Relaxed structures from a DFT study of Mo(CH3)Cl2 adsorbed on Mo(110)

They can include metastable forms and reference structures, such as a clean host or a free molecule. Learned potentials proposed many of the starting structures, and made any amorphous part.

A slab (CCl2H3Mo65), relaxed in rev-vdW-DF2 with the first 32 atoms held:
71
Lattice="10.9074 0 0 -3.6358 10.2836 0 0 0 22.5" pbc="T T F"
Mo 0 0 6
Mo 2.727 0 6
Mo 5.454 0 6
Mo 8.181 0 6
Mo -0.909 2.571 6
Mo 1.818 2.571 6
Mo 4.545 2.571 6
Mo 7.272 2.571 6
Mo -1.818 5.142 6
Mo 0.909 5.142 6
Mo 3.636 5.142 6
Mo 6.363 5.142 6
Mo -2.727 7.713 6
Mo 0 7.713 6
Mo 2.727 7.713 6
Mo 5.454 7.713 6
Mo 0.909 1.285 8.226
Mo 3.636 1.285 8.226
Mo 6.363 1.285 8.226
Mo 9.089 1.285 8.226
Mo 0 3.856 8.226
Mo 2.727 3.856 8.226
Mo 5.454 3.856 8.226
Mo 8.181 3.856 8.226
Mo -0.909 6.427 8.226
Mo 1.818 6.427 8.226
Mo 4.545 6.427 8.226
Mo 7.272 6.427 8.226
Mo -1.818 8.998 8.226
Mo 0.909 8.998 8.226
Mo 3.636 8.998 8.226
Mo 6.363 8.998 8.226
Mo 4.544 2.562 10.45
Mo 0.929 5.169 10.444
Mo 4.526 10.266 10.435
Mo 2.718 0.011 10.465
Mo 5.435 0.003 10.451
Mo 1.806 2.582 10.483
Mo 7.288 2.56 10.464
Mo 9.995 2.566 10.474
Mo -1.799 5.146 10.463
Mo 3.633 5.144 10.473
Mo 6.374 5.133 10.46
Mo -2.723 7.711 10.459
Mo 0.001 7.719 10.457
Mo 2.728 7.732 10.452
Mo 5.458 7.708 10.468
Mo 7.244 10.279 10.469
Mo 3.658 1.285 12.612
Mo 6.343 1.298 12.598
Mo 2.829 3.824 12.62
Mo 5.418 3.904 12.587
Mo 4.568 6.445 12.594
Mo 7.267 6.389 12.613
Mo -0.98 6.471 12.617
Mo 1.758 6.467 12.609
Mo -1.815 8.978 12.591
Mo 0.904 8.971 12.607
Mo 3.632 8.986 12.567
Mo 6.361 8.96 12.607
Mo 9.078 1.231 12.695
Mo 0.937 1.255 12.727
Mo 8.175 3.843 12.707
Mo -0.011 3.901 12.682
Mo -0.749 2.358 14.509
Cl 1.636 4.845 14.547
H 7.105 1.488 14.615
C 7.893 2.314 14.578
H 7.286 3.291 14.567
Cl 1.331 1.36 15.234
H 8.224 2.241 15.652

A slab (CCl2H3Mo65), relaxed in rev-vdW-DF2 with the first 32 atoms held:
71
Lattice="10.9074 0 0 -3.6358 10.2836 0 0 0 22.5" pbc="T T F"
Mo 0 0 6
Mo 2.727 0 6
Mo 5.454 0 6
Mo 8.181 0 6
Mo -0.909 2.571 6
Mo 1.818 2.571 6
Mo 4.545 2.571 6
Mo 7.272 2.571 6
Mo -1.818 5.142 6
Mo 0.909 5.142 6
Mo 3.636 5.142 6
Mo 6.363 5.142 6
Mo -2.727 7.713 6
Mo 0 7.713 6
Mo 2.727 7.713 6
Mo 5.454 7.713 6
Mo 0.909 1.285 8.226
Mo 3.636 1.285 8.226
Mo 6.363 1.285 8.226
Mo 9.089 1.285 8.226
Mo 0 3.856 8.226
Mo 2.727 3.856 8.226
Mo 5.454 3.856 8.226
Mo 8.181 3.856 8.226
Mo -0.909 6.427 8.226
Mo 1.818 6.427 8.226
Mo 4.545 6.427 8.226
Mo 7.272 6.427 8.226
Mo -1.818 8.998 8.226
Mo 0.909 8.998 8.226
Mo 3.636 8.998 8.226
Mo 6.363 8.998 8.226
Mo 0.893 5.111 10.43
Mo 9.077 5.13 10.438
Mo 5.476 0.016 10.452
Mo 8.2 0.017 10.46
Mo 1.821 2.554 10.456
Mo 4.536 2.578 10.465
Mo 7.266 2.578 10.466
Mo 9.993 2.563 10.475
Mo 3.614 5.144 10.482
Mo 6.356 5.149 10.45
Mo -2.712 7.711 10.463
Mo 0.011 7.686 10.464
Mo 2.731 7.748 10.464
Mo 5.448 7.722 10.48
Mo -3.622 10.276 10.47
Mo -0.908 10.281 10.464
Mo -0.032 3.848 12.549
Mo 0.927 1.28 12.612
Mo 3.624 1.342 12.604
Mo 6.364 1.29 12.612
Mo 9.083 1.284 12.584
Mo 5.459 3.896 12.612
Mo 8.165 3.863 12.606
Mo -0.932 6.42 12.624
Mo 4.64 6.424 12.641
Mo 7.302 6.411 12.589
Mo 6.412 8.99 12.602
Mo 2.775 3.837 12.686
Mo 1.809 6.301 12.668
Mo -1.85 9.044 12.654
Mo 0.919 9.034 12.655
Mo 3.557 9.047 12.714
Mo 2.068 7.806 14.522
H 2.694 4.221 14.742
C 2.04 5.158 14.672
Cl -0.484 7.982 14.706
Cl 4.512 7.897 14.817
H 1.063 4.867 15.09
H 2.578 5.738 15.467

A slab (CCl2H3Mo65), relaxed in rev-vdW-DF2 with the first 32 atoms held:
71
Lattice="10.9074 0 0 -3.6358 10.2836 0 0 0 22.5" pbc="T T F"
Mo 0 0 6
Mo 2.727 0 6
Mo 5.454 0 6
Mo 8.181 0 6
Mo -0.909 2.571 6
Mo 1.818 2.571 6
Mo 4.545 2.571 6
Mo 7.272 2.571 6
Mo -1.818 5.142 6
Mo 0.909 5.142 6
Mo 3.636 5.142 6
Mo 6.363 5.142 6
Mo -2.727 7.713 6
Mo 0 7.713 6
Mo 2.727 7.713 6
Mo 5.454 7.713 6
Mo 0.909 1.285 8.226
Mo 3.636 1.285 8.226
Mo 6.363 1.285 8.226
Mo 9.089 1.285 8.226
Mo 0 3.856 8.226
Mo 2.727 3.856 8.226
Mo 5.454 3.856 8.226
Mo 8.181 3.856 8.226
Mo -0.909 6.427 8.226
Mo 1.818 6.427 8.226
Mo 4.545 6.427 8.226
Mo 7.272 6.427 8.226
Mo -1.818 8.998 8.226
Mo 0.909 8.998 8.226
Mo 3.636 8.998 8.226
Mo 6.363 8.998 8.226
Mo 0.009 0.03 10.449
Mo 7.274 2.572 10.449
Mo 0.894 5.135 10.444
Mo 3.61 5.126 10.439
Mo 5.463 -0.001 10.457
Mo 8.199 0.004 10.477
Mo -0.901 2.568 10.471
Mo 1.838 2.573 10.455
Mo 4.551 2.568 10.462
Mo 6.337 5.142 10.466
Mo 9.075 5.147 10.454
Mo 0 7.705 10.456
Mo 2.734 7.701 10.473
Mo 5.46 7.697 10.48
Mo 8.165 7.72 10.475
Mo -0.908 10.281 10.461
Mo 0.952 1.241 12.622
Mo 3.624 1.283 12.617
Mo 6.368 1.256 12.615
Mo 9.017 1.359 12.644
Mo 2.724 3.842 12.566
Mo 5.464 3.819 12.6
Mo 8.192 3.839 12.585
Mo 0.001 3.876 12.575
Mo -0.854 6.425 12.591
Mo 1.805 6.451 12.627
Mo -1.757 8.971 12.591
Mo 0.868 9.045 12.598
Mo 3.577 9.039 12.645
Mo 4.559 6.36 12.669
Mo 6.383 8.994 12.705
Mo 7.326 6.408 12.773
Mo 5.714 7.438 14.534
Cl 10.378 0.597 14.573
H 8.346 5.97 14.584
Cl 3.208 7.406 14.719
C 7.583 6.57 15.2
H 8.203 7.323 15.713
H 7.228 5.812 15.926

A slab (CCl2H3Mo65), relaxed in rev-vdW-DF2 with the first 32 atoms held:
71
Lattice="10.9074 0 0 -3.6358 10.2836 0 0 0 22.5" pbc="T T F"
Mo 0 0 6
Mo 2.727 0 6
Mo 5.454 0 6
Mo 8.181 0 6
Mo -0.909 2.571 6
Mo 1.818 2.571 6
Mo 4.545 2.571 6
Mo 7.272 2.571 6
Mo -1.818 5.142 6
Mo 0.909 5.142 6
Mo 3.636 5.142 6
Mo 6.363 5.142 6
Mo -2.727 7.713 6
Mo 0 7.713 6
Mo 2.727 7.713 6
Mo 5.454 7.713 6
Mo 0.909 1.285 8.226
Mo 3.636 1.285 8.226
Mo 6.363 1.285 8.226
Mo 9.089 1.285 8.226
Mo 0 3.856 8.226
Mo 2.727 3.856 8.226
Mo 5.454 3.856 8.226
Mo 8.181 3.856 8.226
Mo -0.909 6.427 8.226
Mo 1.818 6.427 8.226
Mo 4.545 6.427 8.226
Mo 7.272 6.427 8.226
Mo -1.818 8.998 8.226
Mo 0.909 8.998 8.226
Mo 3.636 8.998 8.226
Mo 6.363 8.998 8.226
Mo 6.387 5.167 10.43
Mo 5.461 7.729 10.438
Mo 5.443 0.002 10.48
Mo 8.172 0.003 10.451
Mo 10.899 0.003 10.466
Mo 1.81 2.545 10.452
Mo 4.513 2.556 10.464
Mo 7.263 2.591 10.482
Mo 9.989 2.577 10.464
Mo -1.801 5.145 10.456
Mo 0.912 5.141 10.464
Mo 3.665 5.141 10.464
Mo -2.721 7.72 10.475
Mo 0.012 7.702 10.47
Mo 2.734 7.7 10.463
Mo -0.918 10.26 10.46
Mo 7.269 6.46 12.548
Mo 6.398 1.197 12.641
Mo 0.905 1.283 12.612
Mo 9.054 1.267 12.612
Mo -0.058 3.849 12.603
Mo -0.898 6.412 12.611
Mo 4.543 6.452 12.624
Mo -1.818 9.005 12.584
Mo 0.933 8.954 12.602
Mo 3.661 8.975 12.588
Mo 6.351 9.011 12.606
Mo 3.564 1.343 12.714
Mo 2.697 3.835 12.656
Mo 8.216 3.818 12.686
Mo 5.569 3.908 12.668
Mo 1.764 6.442 12.654
Mo 4.238 3.161 14.522
H 7.829 3.767 14.74
C 6.728 4.073 14.671
Cl 3.22 5.508 14.707
Cl 4.966 0.828 14.817
H 6.678 5.092 15.089
H 6.361 3.375 15.469

A slab (CCl2H3Mo65), relaxed in rev-vdW-DF2 with the first 32 atoms held:
71
Lattice="10.9074 0 0 -3.6358 10.2836 0 0 0 22.5" pbc="T T F"
Mo 0 0 6
Mo 2.727 0 6
Mo 5.454 0 6
Mo 8.181 0 6
Mo -0.909 2.571 6
Mo 1.818 2.571 6
Mo 4.545 2.571 6
Mo 7.272 2.571 6
Mo -1.818 5.142 6
Mo 0.909 5.142 6
Mo 3.636 5.142 6
Mo 6.363 5.142 6
Mo -2.727 7.713 6
Mo 0 7.713 6
Mo 2.727 7.713 6
Mo 5.454 7.713 6
Mo 0.909 1.285 8.226
Mo 3.636 1.285 8.226
Mo 6.363 1.285 8.226
Mo 9.089 1.285 8.226
Mo 0 3.856 8.226
Mo 2.727 3.856 8.226
Mo 5.454 3.856 8.226
Mo 8.181 3.856 8.226
Mo -0.909 6.427 8.226
Mo 1.818 6.427 8.226
Mo 4.545 6.427 8.226
Mo 7.272 6.427 8.226
Mo -1.818 8.998 8.226
Mo 0.909 8.998 8.226
Mo 3.636 8.998 8.226
Mo 6.363 8.998 8.226
Mo 4.532 2.55 10.442
Mo -1.811 5.169 10.443
Mo 1.809 10.271 10.445
Mo 8.171 0.011 10.468
Mo 10.898 0.01 10.465
Mo 1.807 2.57 10.458
Mo 7.239 2.57 10.465
Mo 9.996 2.566 10.458
Mo 0.916 5.141 10.46
Mo 3.649 5.127 10.483
Mo 6.375 5.143 10.476
Mo -2.721 7.73 10.457
Mo 0.009 7.71 10.461
Mo 2.733 7.71 10.454
Mo 5.458 7.715 10.477
Mo -0.914 10.281 10.473
Mo 0.893 1.291 12.614
Mo 3.631 1.275 12.561
Mo 6.338 1.293 12.633
Mo 0.03 3.86 12.596
Mo 2.674 3.857 12.617
Mo 8.226 3.86 12.619
Mo -0.903 6.428 12.616
Mo 1.842 6.442 12.613
Mo 4.499 6.512 12.645
Mo -1.807 8.997 12.577
Mo 0.919 8.99 12.603
Mo 3.612 9.011 12.592
Mo 6.327 9.042 12.615
Mo 9.15 1.248 12.655
Mo 5.387 3.841 12.731
Mo 7.349 6.388 12.677
Mo 6.804 4.623 14.56
Cl 7.743 2.201 14.685
H 4.004 3.246 14.676
Cl 6.021 6.974 14.791
C 4.741 3.963 15.126
H 4.172 4.817 15.52
H 5.152 3.352 15.96
